Relaxed point defects in RuC4O4 (Ibam)

Each is one defect in a periodic cell, named by the atoms that it adds and removes. Nearby atoms may have rearranged, and its site needn't be the most stable one. Unless it was free, the lattice is the bulk crystal's, which may come from another functional.

Zn in place of one C atom (C39O40Ru10Zn, charge +1, atomic moments summing to 0.8 μB), loosely relaxed in r2SCAN+rVV10:
90
Lattice="-3.384 6.9877 -8.5893 -3.384 -6.9877 -8.5893 -10.152 6.9877 2.8631" pbc="T T T"
O -14.266 5.229 -14.729
O -11.516 4.177 -14.452
C -5.699 -1.515 -14.379
Ru -6.424 0.301 -14.368
C -7.359 2.005 -14.386
O -7.971 2.976 -14.394
O -4.757 -4.118 -11.613
C -7.581 -1.665 -11.564
O -9.601 1.368 -11.558
Ru -6.777 0.106 -11.507
C -8.55 0.905 -11.544
O -8.853 4.203 -11.483
C -9.331 5.248 -11.488
O -12.956 5.763 -11.471
C -11.896 6.218 -11.451
C -5.028 -0.723 -11.358
O -12.371 2.7 -11.379
C -6 1.863 -11.205
O -5.532 2.895 -11.016
C -14.923 8.069 -10.88
O -13.933 8.527 -10.495
O -9.704 -1.275 -8.802
O -11.491 4.269 -8.771
C -8.671 -0.781 -8.726
C -10.962 5.287 -8.708
C -9.252 8.776 -8.657
O -5.621 -2.793 -8.597
C -6.109 -1.752 -8.616
Ru -6.905 0.018 -8.626
C -7.734 1.784 -8.563
O -7.338 5.629 -8.6
C -8.362 6.153 -8.624
Ru -10.09 7.024 -8.616
C -5.122 0.766 -8.482
O -8.235 2.816 -8.526
C -4.305 5.099 -8.522
O -4.049 1.163 -8.371
O -4.804 4.071 -8.364
O -14.146 5.767 -8.424
C -11.797 7.895 -8.326
O -10.98 1.387 -8.243
O -12.783 8.418 -8.05
C -12.057 1.137 -7.745
O -12.426 1.546 -6.507
C -11.898 12.753 -6.065
O -12.772 5.403 -5.852
C -4.79 6.424 -5.862
O -7.335 8.344 -5.871
Ru -13.582 13.712 -5.936
C -7.718 -1.74 -5.832
Ru -6.986 0.06 -5.768
C -6.186 1.84 -5.755
O -8.679 4.122 -5.756
C -9.182 5.158 -5.775
O -5.814 5.901 -5.842
C -11.774 5.975 -5.824
Ru -10.061 6.888 -5.757
C -8.346 7.797 -5.812
O -4.148 -1.202 -5.738
C -5.196 -0.73 -5.746
O -2.823 1.372 -5.715
O -5.7 2.88 -5.724
C -10.951 8.605 -5.582
C -8.694 0.792 -5.461
O -11.493 9.609 -5.446
O -9.739 1.24 -5.16
Zn -11.756 1.211 -4.735
O -11.455 4.032 -3.254
C -1.786 -0.835 -3.065
C -11.028 5.093 -3.094
O -2.832 -1.32 -2.996
O -4.676 4.279 -2.986
O -7.411 5.69 -3.011
Ru -6.758 0.028 -2.903
C -5.009 0.868 -2.923
O -3.987 1.394 -2.935
C -8.48 6.108 -2.943
Ru -10.264 6.867 -2.899
C -11.994 7.762 -2.888
O -12.138 11.363 -2.927
C -7.541 1.799 -2.798
O -8 2.853 -2.762
C -9.453 8.639 -2.814
O -8.892 4.266 -0.277
C -1.716 0.735 -0.206
O -2.713 1.306 -0.2
C -9.335 5.325 -0.201
O -5.387 2.833 -0.107
Ru -10.241 7.044 -0.089
C -11.061 8.805 -0.114

Li in place of one Ru atom (C40LiO40Ru9, charge +1), relaxed in r2SCAN+rVV10:
90
Lattice="-3.384 6.9877 -8.5893 -3.384 -6.9877 -8.5893 -10.152 6.9877 2.8631" pbc="T T T"
Ru -6.812 -0.162 -14.451
C -5.971 -1.924 -14.378
C -7.596 1.613 -14.334
O -11.424 4.167 -14.334
O -14.08 5.602 -14.31
O -8.026 2.674 -14.224
Ru -6.78 -0.07 -11.557
O -4.697 -4.344 -11.504
C -7.601 -1.832 -11.466
C -5.041 -0.929 -11.498
C -8.526 0.772 -11.468
C -5.95 1.688 -11.501
O -5.462 2.727 -11.451
O -8.912 4.119 -11.481
C -9.375 5.171 -11.466
O -12.953 5.584 -11.47
C -11.923 6.098 -11.461
Ru -10.18 6.941 -11.451
C -15.225 7.68 -11.515
O -9.559 1.272 -11.398
O -12.235 2.747 -11.426
O -14.209 8.215 -11.438
Ru -6.787 0.058 -8.662
O -11.419 4.138 -8.668
O -5.382 -2.693 -8.603
C -5.905 -1.667 -8.625
O -9.544 -1.328 -8.583
C -8.511 -0.82 -8.614
C -5.084 0.991 -8.613
O -4.098 1.581 -8.572
C -7.664 1.794 -8.621
O -8.175 2.824 -8.591
O -4.509 4.513 -8.625
C -10.952 5.187 -8.608
O -14.175 5.526 -8.593
C -4.087 5.58 -8.623
O -7.352 5.718 -8.628
C -8.404 6.184 -8.591
C -11.946 7.75 -8.555
O -12.998 8.215 -8.558
C -9.423 8.756 -8.568
C -11.869 0.704 -8.488
O -10.86 1.254 -8.546
Ru -10.176 6.967 -8.549
C -7.564 -1.773 -5.755
O -3.989 -1.442 -5.773
C -5.003 -0.898 -5.767
Ru -6.73 -0.017 -5.762
O -2.785 1.225 -5.783
O -11.77 3.384 -5.768
O -8.878 4.226 -5.771
O -6.238 5.534 -5.76
O -13.013 5.929 -5.774
C -5.194 6.009 -5.803
C -11.556 -0.639 -5.723
Li -13.374 0.515 -5.722
C -8.453 0.856 -5.736
O -9.479 1.382 -5.718
C -5.878 1.728 -5.704
C -12.369 2.424 -5.739
O -5.374 2.761 -5.665
C -9.355 5.27 -5.719
C -11.931 6.321 -5.717
C -8.368 7.828 -5.676
O -7.317 8.296 -5.701
C -10.929 8.822 -5.678
O -11.417 9.862 -5.711
Ru -10.142 7.047 -5.649
O -2.857 -1.481 -2.956
C -1.818 -1.005 -2.852
C -7.624 1.712 -2.852
O -8.123 2.748 -2.852
O -11.418 4.109 -2.886
O -7.354 5.589 -2.889
O -12.23 11.025 -2.857
C -5.041 0.772 -2.847
O -3.993 1.249 -2.838
O -4.69 4.111 -2.813
C -10.944 5.155 -2.836
C -8.387 6.091 -2.828
Ru -10.139 6.92 -2.753
C -11.894 7.735 -2.845
C -9.326 8.69 -2.791
C -1.852 1.281 0.015
O -2.966 1.504 0.025
O -5.604 2.832 0.006
O -8.813 4.049 -0.033
C -11.02 8.576 0.048
C -9.341 5.064 0.051
Ru -10.212 6.812 0.141

Li in place of one Ru atom (C40LiO40Ru9, atomic moments summing to 0.7 μB), loosely relaxed in r2SCAN+rVV10:
90
Lattice="-3.384 6.9877 -8.5893 -3.384 -6.9877 -8.5893 -10.152 6.9877 2.8631" pbc="T T T"
O -13.975 5.51 -14.357
C -5.961 -1.754 -14.333
Ru -6.782 0.001 -14.264
C -7.6 1.758 -14.314
O -8.079 2.806 -14.345
O -11.326 4.151 -14.337
C -14.994 6.013 -14.336
C -5.04 -0.844 -11.457
O -5.492 2.799 -11.462
O -8.837 4.189 -11.469
C -9.325 5.232 -11.461
O -12.928 5.644 -11.495
C -11.893 6.149 -11.478
C -15.187 7.821 -11.463
O -14.146 8.318 -11.494
O -4.67 -4.194 -11.396
C -7.603 -1.765 -11.446
Ru -6.784 -0.006 -11.403
C -8.53 0.832 -11.426
O -9.563 1.34 -11.434
C -5.97 1.752 -11.442
O -12.22 2.809 -11.441
O -5.443 -2.788 -8.608
C -5.935 -1.747 -8.591
O -9.544 -1.318 -8.617
C -8.505 -0.82 -8.592
Ru -6.756 0.008 -8.564
C -11.774 0.832 -8.563
C -5.006 0.83 -8.574
O -3.964 1.321 -8.573
C -7.574 1.768 -8.572
O -8.055 2.814 -8.578
O -4.899 4.011 -8.622
O -11.492 4.176 -8.607
C -4.35 5.005 -8.606
C -11.014 5.223 -8.607
O -14.157 5.639 -8.625
O -7.413 5.687 -8.601
C -8.458 6.174 -8.602
Ru -10.211 6.989 -8.608
C -11.96 7.815 -8.599
O -12.994 8.322 -8.597
C -9.424 8.762 -8.584
O -10.74 1.344 -8.517
O -6.174 5.635 -5.8
C -5.141 6.148 -5.753
Ru -10.16 6.974 -5.755
C -7.489 -1.778 -5.734
O -3.924 -1.338 -5.716
C -4.958 -0.831 -5.715
Ru -6.708 -0.005 -5.723
C -8.46 0.809 -5.712
O -9.505 1.294 -5.71
O -2.761 1.345 -5.694
C -5.903 1.76 -5.716
C -12.565 1.968 -5.718
O -5.424 2.806 -5.723
O -12.024 2.967 -5.712
O -8.862 4.167 -5.739
C -9.342 5.213 -5.747
O -12.951 5.66 -5.747
C -11.91 6.153 -5.746
C -8.41 7.802 -5.731
O -7.37 8.298 -5.71
C -10.98 8.729 -5.726
O -11.474 9.769 -5.707
Li -13.531 13.967 -5.726
C -1.73 -0.836 -2.851
Ru -6.766 -0.001 -2.866
C -7.591 1.756 -2.857
O -11.427 4.185 -2.861
O -4.7 4.177 -2.879
C -10.949 5.231 -2.879
O -7.354 5.645 -2.888
C -8.388 6.152 -2.895
Ru -10.134 6.991 -2.909
C -11.878 7.828 -2.862
C -9.316 8.751 -2.874
O -12.241 11.178 -2.921
O -2.772 -1.331 -2.818
C -5.022 0.84 -2.846
O -3.987 1.344 -2.832
O -8.079 2.798 -2.846
Ru -10.132 6.98 -0.067
C -1.916 0.96 0.012
O -2.933 1.468 0.023
O -5.584 2.832 0.019
O -8.837 4.174 0.025
C -9.317 5.222 -0.005
C -10.953 8.737 0.017

Fe in place of one C atom (C39FeO40Ru10, charge -2), loosely relaxed in r2SCAN+rVV10:
90
Lattice="-3.384 6.9877 -8.5893 -3.384 -6.9877 -8.5893 -10.152 6.9877 2.8631" pbc="T T T"
C -5.847 -1.772 -14.453
O -7.972 2.766 -14.496
C -7.476 1.729 -14.397
Ru -6.662 -0.018 -14.265
O -11.679 4.259 -14.18
O -9.569 1.33 -11.61
O -4.735 -4.098 -11.542
C -5.078 -0.887 -11.461
C -8.555 0.792 -11.518
O -8.835 4.166 -11.533
C -9.301 5.218 -11.487
C -15.068 7.799 -11.466
O -14.033 8.307 -11.501
C -7.667 -1.811 -11.439
Ru -6.829 -0.068 -11.401
C -6.011 1.693 -11.419
O -5.545 2.744 -11.423
O -12.885 5.616 -11.36
C -11.86 6.137 -11.392
Ru -10.117 6.976 -11.44
O -12.211 2.797 -11.271
O -8.119 2.797 -8.75
O -5.655 -2.858 -8.712
O -10.826 1.507 -8.665
C -7.703 1.726 -8.671
O -4.396 4.145 -8.668
C -6.148 -1.82 -8.644
C -3.876 5.173 -8.611
C -10.924 5.293 -8.554
O -14.175 5.64 -8.639
O -7.339 5.596 -8.552
C -8.339 6.165 -8.575
Ru -10.07 7.038 -8.603
C -9.273 8.801 -8.572
Ru -6.94 -0.051 -8.545
C -11.722 0.735 -8.463
C -5.189 0.741 -8.525
O -4.145 1.233 -8.481
O -11.478 4.287 -8.52
C -11.849 7.797 -8.53
O -12.933 8.178 -8.464
C -8.736 -0.771 -8.283
O -9.817 -1.107 -8.004
O -4.074 -1.376 -5.866
C -5.107 -0.874 -5.79
Ru -10.114 7.028 -5.753
O -11.341 -0.779 -5.73
Ru -13.285 -0.03 -5.684
Ru -6.831 -0.005 -5.695
C -8.541 0.922 -5.713
O -9.521 1.519 -5.747
C -5.964 1.725 -5.694
C -12.575 1.772 -5.729
O -5.464 2.763 -5.686
O -12.21 2.866 -5.749
C -9.262 5.295 -5.654
O -12.896 5.688 -5.738
O -6.082 5.69 -5.745
C -11.856 6.184 -5.73
C -5.028 6.16 -5.727
C -8.384 7.889 -5.722
O -7.358 8.414 -5.734
C -10.964 8.775 -5.712
O -11.47 9.808 -5.713
C -7.742 -1.719 -5.632
O -2.78 1.267 -5.605
O -8.743 4.267 -5.603
O -12.149 11.157 -3.113
O -2.826 -1.318 -2.948
C -1.765 -0.829 -2.909
C -7.531 1.756 -2.872
O -7.983 2.814 -2.897
O -4.792 4.143 -2.876
Ru -10.121 6.985 -2.879
C -4.991 0.841 -2.829
O -3.981 1.388 -2.799
O -11.44 4.192 -2.793
C -10.939 5.228 -2.825
C -11.879 7.789 -2.804
C -9.31 8.743 -2.761
C -8.388 6.172 -2.658
O -7.353 5.681 -2.511
O -9.451 3.937 -0.305
C -1.488 0.68 -0.067
O -2.557 1.141 -0.095
C -11.034 8.807 -0.091
O -5.432 2.873 0.047
Ru -10.271 7.123 -0.041
C -9.132 4.999 0.114
Fe -8.272 6.123 1.157

Fe in place of one C atom (C39FeO40Ru10, atomic moments summing to 2.1 μB), relaxed in r2SCAN+rVV10:
90
Lattice="-3.384 6.9877 -8.5893 -3.384 -6.9877 -8.5893 -10.152 6.9877 2.8631" pbc="T T T"
C -5.884 -1.75 -14.381
Ru -6.717 0.011 -14.3
C -7.54 1.768 -14.311
O -8.027 2.809 -14.329
O -14.891 6.096 -14.269
O -11.663 4.259 -14.198
Ru -16.743 6.942 -14.246
O -4.604 -4.209 -11.578
O -9.556 1.345 -11.589
C -5.061 -0.888 -11.46
C -8.534 0.823 -11.512
O -8.814 4.188 -11.473
C -9.291 5.234 -11.455
C -7.647 -1.782 -11.425
Ru -6.801 -0.035 -11.431
C -5.968 1.72 -11.385
O -12.237 2.804 -11.427
O -12.888 5.66 -11.372
C -11.855 6.165 -11.395
C -15.116 7.829 -11.406
O -14.084 8.335 -11.374
O -5.489 2.764 -11.345
O -10.793 1.509 -8.792
O -5.548 -2.828 -8.701
O -8.083 2.811 -8.671
C -6.054 -1.798 -8.646
Ru -6.886 -0.04 -8.574
C -7.656 1.745 -8.637
O -14.184 5.588 -8.624
O -7.311 5.64 -8.587
C -8.332 6.17 -8.582
Ru -10.08 7.009 -8.573
C -9.282 8.775 -8.571
C -11.658 0.755 -8.528
C -5.117 0.794 -8.524
O -4.086 1.3 -8.477
O -11.442 4.236 -8.519
O -4.584 4.172 -8.468
C -4.038 5.184 -8.485
C -10.912 5.255 -8.549
C -11.862 7.765 -8.529
O -12.941 8.158 -8.47
C -8.606 -0.81 -8.433
O -9.676 -1.271 -8.283
O -4.052 -1.34 -5.835
C -5.09 -0.848 -5.775
O -12.916 5.697 -5.792
O -7.362 8.395 -5.769
C -10.951 8.796 -5.756
O -11.431 9.84 -5.814
Ru -6.831 0.001 -5.711
C -8.562 0.875 -5.703
O -2.8 1.333 -5.725
O -9.58 1.409 -5.727
C -5.985 1.749 -5.671
O -8.809 4.241 -5.716
C -9.302 5.28 -5.705
C -11.879 6.196 -5.746
C -5.086 6.174 -5.675
Ru -10.133 7.034 -5.705
C -8.391 7.88 -5.729
C -7.719 -1.723 -5.646
C -12.614 1.75 -5.639
O -12.252 2.842 -5.63
O -5.495 2.789 -5.633
O -6.13 5.691 -5.64
O -2.761 -1.339 -3.03
C -1.719 -0.846 -2.952
O -12.174 11.183 -2.976
C -7.524 1.777 -2.855
O -7.987 2.829 -2.879
O -11.473 4.19 -2.905
C -10.982 5.229 -2.881
C -11.914 7.823 -2.86
Ru -6.72 0.009 -2.847
C -4.971 0.844 -2.837
O -3.94 1.355 -2.819
O -4.763 4.17 -2.826
C -8.416 6.169 -2.757
Ru -10.163 6.99 -2.833
C -9.339 8.75 -2.839
O -7.373 5.684 -2.693
O -9.412 3.918 -0.33
C -10.9 8.716 -0.075
C -1.531 0.736 0.008
O -2.581 1.227 -0.029
O -5.439 2.844 0.033
C -9.372 5.039 0.027
Ru -10.145 6.96 0.017
Fe -8.139 6.059 1.188

Fe in place of one C atom (C39FeO40Ru10, charge -4), loosely relaxed in r2SCAN+rVV10:
90
Lattice="-3.384 6.9877 -8.5893 -3.384 -6.9877 -8.5893 -10.152 6.9877 2.8631" pbc="T T T"
Ru -6.369 0.087 -14.354
O -11.798 3.975 -14.429
C -5.724 -1.725 -14.317
C -7.254 1.797 -14.303
O -7.857 2.783 -14.263
C -7.632 -1.77 -11.762
O -9.602 1.347 -11.766
C -8.586 0.811 -11.651
O -12.889 5.54 -11.742
C -11.875 6.081 -11.647
C -5.076 -0.76 -11.47
Ru -6.855 -0.022 -11.485
O -5.584 2.787 -11.455
O -4.801 -4.015 -11.354
C -6.063 1.74 -11.446
C -9.335 5.179 -11.382
Ru -10.147 6.927 -11.445
C -14.78 7.868 -11.37
O -8.846 4.135 -11.338
O -12.352 2.795 -11.166
O -13.745 8.365 -11.205
O -9.667 -1.365 -8.909
O -10.923 1.66 -8.891
C -8.63 -0.878 -8.79
O -4.937 3.892 -8.755
C -4.458 4.947 -8.664
O -7.53 5.535 -8.659
C -9.324 8.818 -8.701
Ru -6.88 -0.087 -8.608
C -5.107 0.672 -8.577
O -4.027 1.081 -8.557
O -11.655 4.379 -8.622
C -11.103 5.388 -8.604
O -14.136 5.851 -8.609
C -8.502 6.148 -8.615
Ru -10.191 7.096 -8.568
O -5.587 -2.885 -8.453
C -6.084 -1.848 -8.53
C -7.673 1.674 -8.454
Ru -3.81 6.773 -8.474
C -11.892 8.004 -8.45
O -12.905 8.545 -8.359
C -11.733 1 -8.303
O -8.13 2.725 -8.349
O -12.283 11.395 -7.753
Fe -11.559 -0.047 -6.837
C -4.726 6.338 -6.482
O -5.796 5.898 -6.214
O -9.939 -0.351 -6.094
O -7.306 8.374 -5.877
C -7.821 -2.019 -5.794
O -4.052 -1.367 -5.802
C -5.148 -0.983 -5.765
C -12.609 1.254 -5.813
C -6.332 1.514 -5.761
O -5.968 2.61 -5.791
C -8.338 7.871 -5.794
Ru -6.939 -0.318 -5.732
C -8.953 0.48 -5.682
O -2.781 1.262 -5.733
O -12.29 2.396 -5.661
O -12.747 5.475 -5.69
C -11.749 6.052 -5.682
Ru -10.056 6.992 -5.701
O -8.455 4.356 -5.595
C -9.092 5.312 -5.642
C -10.923 8.713 -5.518
O -11.415 9.746 -5.384
O -9.212 1.615 -5.295
O -4.716 4.181 -3.365
O -4.037 1.343 -3.149
C -5.041 0.791 -3.028
O -2.788 -1.348 -2.922
O -7.341 5.662 -2.878
C -1.768 -0.792 -2.823
C -7.513 1.733 -2.827
C -8.386 6.146 -2.801
Ru -10.138 6.938 -2.802
C -11.897 7.744 -2.821
O -12.173 11.139 -2.819
O -7.857 2.827 -2.746
C -10.923 5.181 -2.611
C -9.387 8.71 -2.636
O -11.41 4.141 -2.506
O -2.993 1.305 -0.259
O -5.455 2.87 -0.225
C -1.976 0.754 -0.074
C -11.088 8.898 0.096
Ru -10.306 7.164 0.196
C -9.142 5.58 0.908

Fe in place of one C atom (C39FeO40Ru10, charge -3, atomic moments summing to 1 μB), relaxed in r2SCAN+rVV10:
90
Lattice="-3.384 6.9877 -8.5893 -3.384 -6.9877 -8.5893 -10.152 6.9877 2.8631" pbc="T T T"
O -8.015 2.86 -14.771
C -5.929 -1.656 -14.552
C -7.505 1.838 -14.602
Ru -6.708 0.101 -14.319
O -11.577 4.291 -14.232
O -9.517 1.363 -11.779
C -5.04 -0.831 -11.576
C -8.498 0.849 -11.625
O -5.467 2.801 -11.556
C -15.102 7.889 -11.565
O -14.037 8.332 -11.58
C -7.617 -1.733 -11.48
C -5.946 1.755 -11.503
O -8.89 4.178 -11.528
C -9.347 5.234 -11.484
O -12.917 5.613 -11.479
C -11.898 6.145 -11.474
Ru -6.772 0.001 -11.432
Ru -10.158 6.993 -11.449
O -4.696 -4.168 -11.329
O -12.173 2.837 -11.304
O -10.778 1.152 -9.005
O -8.104 2.738 -8.878
O -5.573 -2.867 -8.789
C -7.59 1.715 -8.756
O -14.151 5.668 -8.81
C -6 -1.803 -8.698
Ru -6.766 -0.026 -8.573
O -4.788 3.878 -8.643
O -11.513 4.159 -8.644
C -11.032 5.202 -8.617
Ru -3.752 6.728 -8.569
Ru -10.202 6.958 -8.592
C -5.413 7.627 -8.569
O -6.446 8.184 -8.569
C -9.373 8.706 -8.581
C -8.515 -0.866 -8.471
C -4.995 0.735 -8.507
C -4.35 4.964 -8.536
C -8.488 6.048 -8.483
C -11.927 7.811 -8.524
O -12.957 8.328 -8.472
O -9.511 -1.427 -8.366
O -3.919 1.143 -8.43
O -7.516 5.441 -8.396
C -11.667 1.016 -8.208
Fe -12.317 1.415 -6.593
O -9.267 1.665 -6.048
C -8.367 0.973 -5.885
O -3.912 -1.327 -5.806
C -4.962 -0.853 -5.759
C -11.859 -0.318 -5.83
O -12.879 5.495 -5.774
C -5.073 6.273 -5.772
C -7.621 -1.698 -5.671
Ru -6.688 0.002 -5.713
C -5.841 1.742 -5.67
O -6.121 5.784 -5.742
C -11.857 6.023 -5.74
Ru -10.146 6.943 -5.73
C -8.455 7.872 -5.72
O -7.461 8.456 -5.717
C -11.004 8.683 -5.656
O -10.806 -0.838 -5.577
O -11.934 2.616 -5.566
O -5.377 2.796 -5.637
O -11.466 9.737 -5.624
O -2.711 1.362 -5.459
C -9.229 5.255 -5.524
O -8.639 4.277 -5.376
O -12.24 11.267 -3.225
O -4.75 4.223 -2.927
Ru -10.089 7.032 -2.853
C -1.881 -0.854 -2.8
C -5.042 0.87 -2.815
O -4.041 1.435 -2.794
C -7.583 1.764 -2.812
O -8.04 2.82 -2.759
C -9.273 8.779 -2.763
O -2.947 -1.326 -2.748
O -11.358 4.22 -2.654
C -10.893 5.269 -2.744
C -11.824 7.855 -2.706
C -8.362 6.214 -2.599
O -7.335 5.707 -2.452
O -5.53 2.774 0.009
Ru -10.344 6.939 0.082
C -11.038 8.726 0.13
O -8.82 4.253 0.217
C -9.375 5.271 0.177

Fe in place of one C atom (C39FeO40Ru10, charge -1, atomic moments summing to 2.9 μB), relaxed in r2SCAN+rVV10:
90
Lattice="-3.384 6.9877 -8.5893 -3.384 -6.9877 -8.5893 -10.152 6.9877 2.8631" pbc="T T T"
Ru -6.801 0.051 -17.127
C -5.936 -1.757 -14.472
O -8.021 2.809 -14.391
Ru -6.751 -0.001 -14.285
C -7.548 1.76 -14.334
O -11.672 4.274 -14.23
O -15.022 6.17 -14.229
O -9.543 1.325 -11.559
O -14.103 8.281 -11.573
O -4.555 -4.21 -11.479
C -7.628 -1.799 -11.464
C -5.052 -0.903 -11.511
C -8.52 0.802 -11.495
C -5.964 1.702 -11.457
O -5.498 2.754 -11.477
O -8.815 4.183 -11.486
C -9.294 5.23 -11.467
C -15.146 7.795 -11.522
Ru -6.788 -0.055 -11.418
O -12.886 5.62 -11.42
C -11.86 6.139 -11.428
O -12.195 2.783 -11.321
O -5.474 -2.799 -8.734
C -5.984 -1.771 -8.665
O -10.783 1.539 -8.684
C -7.608 1.753 -8.665
O -8.049 2.813 -8.726
O -14.173 5.577 -8.709
Ru -6.824 -0.021 -8.57
O -4.627 4.194 -8.556
C -10.936 5.264 -8.557
O -7.345 5.618 -8.556
C -8.356 6.166 -8.578
Ru -10.099 7.015 -8.603
C -9.308 8.783 -8.581
C -8.546 -0.804 -8.452
C -11.629 0.744 -8.454
C -5.063 0.821 -8.517
O -4.034 1.332 -8.462
O -11.476 4.25 -8.515
C -4.171 5.253 -8.546
C -11.882 7.762 -8.549
O -12.968 8.14 -8.492
O -9.613 -1.274 -8.33
O -4.038 -1.344 -5.798
C -5.078 -0.851 -5.76
O -9.56 1.423 -5.76
C -10.917 8.787 -5.753
O -11.38 9.841 -5.783
C -7.714 -1.715 -5.667
Ru -6.816 0.002 -5.716
C -8.545 0.884 -5.728
C -5.962 1.744 -5.689
C -12.749 1.806 -5.673
O -5.464 2.781 -5.669
O -12.274 2.856 -5.67
C -9.285 5.269 -5.682
O -12.905 5.713 -5.74
O -6.159 5.678 -5.687
C -11.859 6.197 -5.732
C -5.114 6.168 -5.694
Ru -10.109 7.022 -5.744
C -8.374 7.877 -5.704
O -7.355 8.414 -5.689
O -2.751 1.298 -5.599
O -8.794 4.227 -5.644
O -12.231 11.176 -3.127
O -2.745 -1.334 -2.908
C -1.689 -0.858 -2.878
Ru -6.733 -0.002 -2.866
O -4.747 4.153 -2.908
Ru -10.112 6.972 -2.876
C -4.987 0.841 -2.841
O -3.961 1.359 -2.817
C -7.552 1.758 -2.847
O -8.027 2.806 -2.839
O -11.436 4.179 -2.806
C -10.938 5.217 -2.842
C -11.86 7.798 -2.804
C -9.293 8.728 -2.796
C -8.379 6.146 -2.698
O -7.344 5.653 -2.562
O -9.383 3.895 -0.173
C -1.717 0.816 0.012
O -2.776 1.302 -0.012
O -5.473 2.856 0.033
Ru -10.114 6.946 0.009
C -10.846 8.712 -0.008
C -9.342 5.042 0.113
Fe -8.064 6.053 1.227
